Relaxed surfaces of Tl3ZnCl5 (I4/mcm)

Miller indices refer to the conventional cell with roughly a = 8.6 Å, c = 14.7 Å. A slab's termination, or an adsorbate's site, needn't be the most stable one. Unless it was free, the lattice is the bulk crystal's, which may come from another functional.

A (101) slab (40 Cl, 24 Tl and 8 Zn atoms), relaxed in r2SCAN with the first 30 atoms held:
72
Lattice="9.3627 0 0 -1.8327 15.0101 0 0 0 28.927" pbc="T T F"
Tl 7.48 2.445 11.992
Tl 1.882 9.95 11.992
Cl 5.743 5.089 12.235
Cl 0.145 12.594 12.235
Tl 2.799 3.293 12.648
Zn 4.681 7.045 12.648
Tl 6.564 10.798 12.648
Zn -0.916 14.55 12.648
Cl 2.478 6.726 13.06
Cl 6.243 14.231 13.06
Tl -0.679 6.539 13.303
Tl 3.086 14.044 13.303
Cl 1.978 0.432 14.437
Cl 5.743 7.937 14.437
Cl 5.598 1.889 14.463
Cl -0.145 3.345 14.49
Cl 0 9.394 14.463
Cl 3.62 10.85 14.49
Tl 6.277 4.744 15.624
Tl 0.679 12.249 15.624
Cl 3.119 4.556 15.867
Cl 6.884 12.061 15.867
Tl 8.397 0.485 16.279
Zn 0.916 4.237 16.279
Tl 2.799 7.99 16.279
Zn 4.681 11.742 16.279
Cl -0.145 6.194 16.692
Cl 3.62 13.699 16.692
Tl 3.715 1.332 16.935
Tl 7.48 8.837 16.935
Cl 3.65 1.138 7.443
Cl 7.192 8.557 7.495
Cl -1.649 14.724 7.467
Tl 0.888 2.447 7.97
Tl 4.603 10.466 8.494
Cl 1.233 10.134 8.596
Cl 6.916 2.688 8.672
Zn 4.705 2.312 9.02
Zn -0.943 9.694 8.956
Tl 0.648 13.602 8.998
Tl 6.755 5.896 9.335
Cl 3.623 4.288 9.383
Cl 7.284 11.605 9.526
Tl 5.707 14.51 9.612
Tl 1.801 6.804 9.8
Cl 0.003 4.739 10.748
Cl 4.759 8.334 10.78
Cl 3.88 12.119 10.833
Cl 0.979 0.953 10.865
Cl -0.886 8.399 10.898
Cl 4.647 1.097 10.973
Cl 6.484 2.883 18.029
Cl 0.951 10.185 17.954
Cl 0.839 2.949 18.147
Cl 4.618 10.33 18.062
Cl -0.115 14.173 18.094
Cl 5.594 6.543 18.179
Tl 3.797 4.479 19.127
Tl 7.421 11.782 19.315
Cl 5.844 14.687 19.401
Cl 1.975 6.995 19.544
Tl 8.206 5.387 19.592
Zn 0.893 8.97 19.907
Tl 3.117 12.691 19.929
Zn 6.541 1.588 19.971
Cl 4.365 1.148 20.331
Cl 8.044 8.595 20.255
Tl 0.994 0.816 20.433
Tl 4.71 8.835 20.957
Cl 7.768 2.726 21.432
Cl 1.948 10.145 21.484
Cl 5.414 11.568 21.46

A (101) slab (40 Cl, 24 Tl and 8 Zn atoms), relaxed in r2SCAN with the first 30 atoms held:
72
Lattice="8.3965 0 0 0 16.7373 0 0 0 28.9792" pbc="T T F"
Tl 2.857 5.59 12.018
Tl 7.055 13.958 12.018
Cl 1.273 2.851 12.261
Cl 5.471 11.22 12.261
Zn 0 1.025 12.674
Tl 4.198 1.025 12.674
Tl 0 9.394 12.674
Zn 4.198 9.394 12.674
Cl 5.471 7.568 13.086
Cl 1.273 15.937 13.086
Tl 7.055 4.829 13.329
Tl 2.857 13.198 13.329
Cl 7.124 1.574 14.463
Cl 4.198 4.156 14.49
Cl 1.273 6.739 14.516
Cl 2.925 9.943 14.463
Cl 0 12.525 14.49
Cl 5.471 15.108 14.516
Tl 1.342 3.483 15.65
Tl 5.54 11.852 15.65
Cl 2.925 0.745 15.893
Cl 7.124 9.114 15.893
Zn 0 7.288 16.305
Tl 4.198 7.288 16.305
Tl 0 15.656 16.305
Zn 4.198 15.656 16.305
Cl 7.124 5.462 16.718
Cl 2.925 13.83 16.718
Tl 5.54 2.723 16.961
Tl 1.342 11.092 16.961
Cl 7.257 5.681 7.485
Cl 1.661 11.064 7.464
Cl 8.007 0.521 7.56
Tl 5.52 15.89 8.123
Tl 0.954 7.677 8.292
Cl 2.86 4.927 8.389
Cl 7.138 13.285 8.635
Tl 8.347 3.332 8.952
Zn 0.12 11.493 8.989
Cl 3.225 1.188 9.295
Zn 3.832 3.263 9.358
Cl 7.202 9.674 9.413
Tl 4.115 11.748 9.418
Tl 1.026 15.516 9.446
Tl 5.71 6.867 9.603
Cl 5.502 3.727 10.726
Cl 4.144 14.57 10.728
Cl 0.001 6.366 10.928
Cl 2.904 8.857 10.901
Cl 7.022 0.407 10.983
Cl 1.183 12.096 10.952
Cl 3.015 4.586 18.027
Cl 5.573 16.275 17.996
Cl 1.294 7.824 18.078
Cl 4.197 10.316 18.051
Cl 0.054 2.112 18.251
Cl 7.093 12.954 18.254
Tl 6.885 9.814 19.376
Tl 3.172 1.165 19.533
Tl 0.083 4.934 19.561
Cl 5.392 7.008 19.566
Zn 0.366 13.418 19.621
Cl 0.973 15.494 19.684
Zn 4.079 5.189 19.99
Tl 4.248 13.349 20.027
Cl 5.457 3.397 20.344
Cl 1.338 11.754 20.59
Tl 3.244 9.004 20.687
Tl 7.074 0.792 20.856
Cl 4.588 16.16 21.419
Cl 2.537 5.618 21.515
Cl 5.337 11.001 21.494

A (112) slab (30 Cl, 18 Tl and 6 Zn atoms), relaxed in r2SCAN with the first 24 atoms held:
54
Lattice="9.3627 0 0 0 11.8744 0 0 0 28.1723" pbc="T T F"
Tl 8.397 0 11.791
Tl 8.397 5.937 11.791
Tl 3.715 7.009 11.791
Cl 0.836 8.906 11.758
Cl 6.594 8.906 11.824
Tl 3.715 10.803 11.791
Cl 5.453 1.168 13.216
Cl 5.453 4.769 13.216
Tl 2.512 2.969 13.258
Cl 8.717 2.969 13.565
Cl 1.833 0 14.086
Zn 6.514 2.969 14.086
Cl 1.833 5.937 14.086
Zn 6.514 8.906 14.086
Cl 4.311 8.906 14.608
Tl 1.153 8.906 14.915
Cl 7.575 7.106 14.957
Cl 7.575 10.706 14.957
Cl 6.434 2.969 16.349
Tl 4.632 0 16.382
Tl 9.313 1.071 16.382
Cl 2.829 2.969 16.415
Tl 9.313 4.866 16.382
Tl 4.632 5.937 16.382
Cl 1.185 2.629 7.228
Tl 7.632 1.152 7.46
Tl 2.835 11.787 7.754
Cl 9.185 10.712 8.642
Tl 6.387 8.508 8.654
Cl 9.054 7.068 8.756
Cl 3.058 8.947 8.951
Cl 5.503 0.102 9.24
Zn 0.968 2.969 9.417
Zn 0.857 8.811 9.473
Cl 5.748 5.897 9.731
Cl 8.105 2.767 9.929
Cl 1.988 1.132 10.439
Tl 4.923 3.161 10.393
Cl 1.94 4.698 10.454
Cl 1.726 7.176 17.718
Cl 1.678 10.743 17.733
Tl 8.105 8.713 17.78
Cl 4.923 9.107 18.244
Cl 7.28 5.978 18.441
Zn 2.808 3.063 18.699
Zn 2.697 8.906 18.755
Cl 7.525 11.772 18.933
Cl 0.608 2.927 19.222
Cl 3.975 4.806 19.416
Cl 3.843 1.162 19.53
Tl 6.642 3.366 19.518
Tl 0.83 0.088 20.418
Tl 5.396 10.722 20.712
Cl 2.48 9.245 20.944

A (100) slab (30 Cl, 18 Tl and 6 Zn atoms), relaxed in r2SCAN with the first 18 atoms held:
54
Lattice="8.3965 0 0 0 14.4789 0 0 0 25.4795" pbc="T T F"
Tl 1.342 0 11.398
Tl 7.055 7.239 11.398
Cl 7.124 2.247 11.467
Cl 1.273 4.992 11.467
Cl 1.273 9.487 11.467
Cl 7.124 12.232 11.467
Cl 4.198 0 12.74
Zn 0 3.62 12.74
Tl 4.198 3.62 12.74
Cl 4.198 7.239 12.74
Zn 0 10.859 12.74
Tl 4.198 10.859 12.74
Cl 1.273 2.247 14.013
Cl 7.124 4.992 14.013
Cl 7.124 9.487 14.013
Cl 1.273 12.232 14.013
Tl 7.055 0 14.081
Tl 1.342 7.239 14.081
Cl 5.648 2.327 7.342
Cl 2.749 4.912 7.342
Cl 2.749 9.567 7.342
Cl 5.648 12.152 7.342
Tl 2.814 0 7.448
Tl 5.582 7.239 7.448
Zn 4.198 3.62 8.435
Zn 4.198 10.859 8.435
Cl 0.167 0 8.516
Cl 8.23 7.239 8.516
Tl 0 3.62 8.721
Tl 0 10.859 8.721
Tl 5.695 0 9.709
Tl 2.701 7.239 9.709
Cl 2.989 2.162 9.763
Cl 5.408 5.078 9.763
Cl 5.408 9.401 9.763
Cl 2.989 12.317 9.763
Cl 5.408 2.162 15.716
Cl 2.989 5.078 15.716
Cl 2.989 9.401 15.716
Cl 5.408 12.317 15.716
Tl 2.701 0 15.771
Tl 5.695 7.239 15.771
Tl 0 3.62 16.758
Tl 0 10.859 16.758
Cl 8.23 0 16.963
Zn 4.198 3.62 17.045
Cl 0.167 7.239 16.963
Zn 4.198 10.859 17.045
Tl 5.582 0 18.031
Tl 2.814 7.239 18.031
Cl 2.749 2.327 18.138
Cl 5.648 4.912 18.138
Cl 5.648 9.567 18.138
Cl 2.749 12.152 18.138

A (110) slab (20 Cl, 12 Tl and 4 Zn atoms), relaxed in r2SCAN with the first 10 atoms held:
36
Lattice="9.3627 0 0 -1.8327 9.1815 0 0 0 26.2744" pbc="T T F"
Cl 3.62 0.87 11.969
Cl 0.145 3.72 11.969
Tl 5.647 6.886 12.066
Cl 0 0 13.137
Tl 6.564 2.295 13.137
Cl 3.765 4.591 13.137
Tl 0.966 6.886 13.137
Tl 1.882 2.295 14.209
Cl 7.385 5.461 14.306
Cl 3.91 8.311 14.306
Cl 8.897 0.047 7.149
Tl 6.83 2.1 7.505
Cl 3.786 0.935 8.324
Cl 0.014 3.66 8.332
Tl 5.797 7.029 8.348
Tl 0.853 0.85 9.774
Zn 8.435 4.571 10.148
Zn 2.822 9.161 10.139
Cl 6.929 0.417 10.185
Cl 6.215 3.993 10.207
Cl -0.998 6.841 10.154
Cl 2.772 6.906 10.263
Tl 3.048 3.768 10.447
Tl 6.813 8.359 15.827
Cl 8.37 2.315 16.011
Cl 4.6 2.25 16.12
Zn 8.42 4.57 16.135
Cl 1.332 5.008 16.089
Cl 0.617 8.584 16.067
Zn 2.837 9.162 16.126
Tl 4.618 5.44 16.501
Tl 2.032 2.438 17.927
Cl 3.779 8.25 17.942
Cl 7.551 5.526 17.951
Tl 1.232 6.691 18.769
Cl 3.3 4.638 19.125
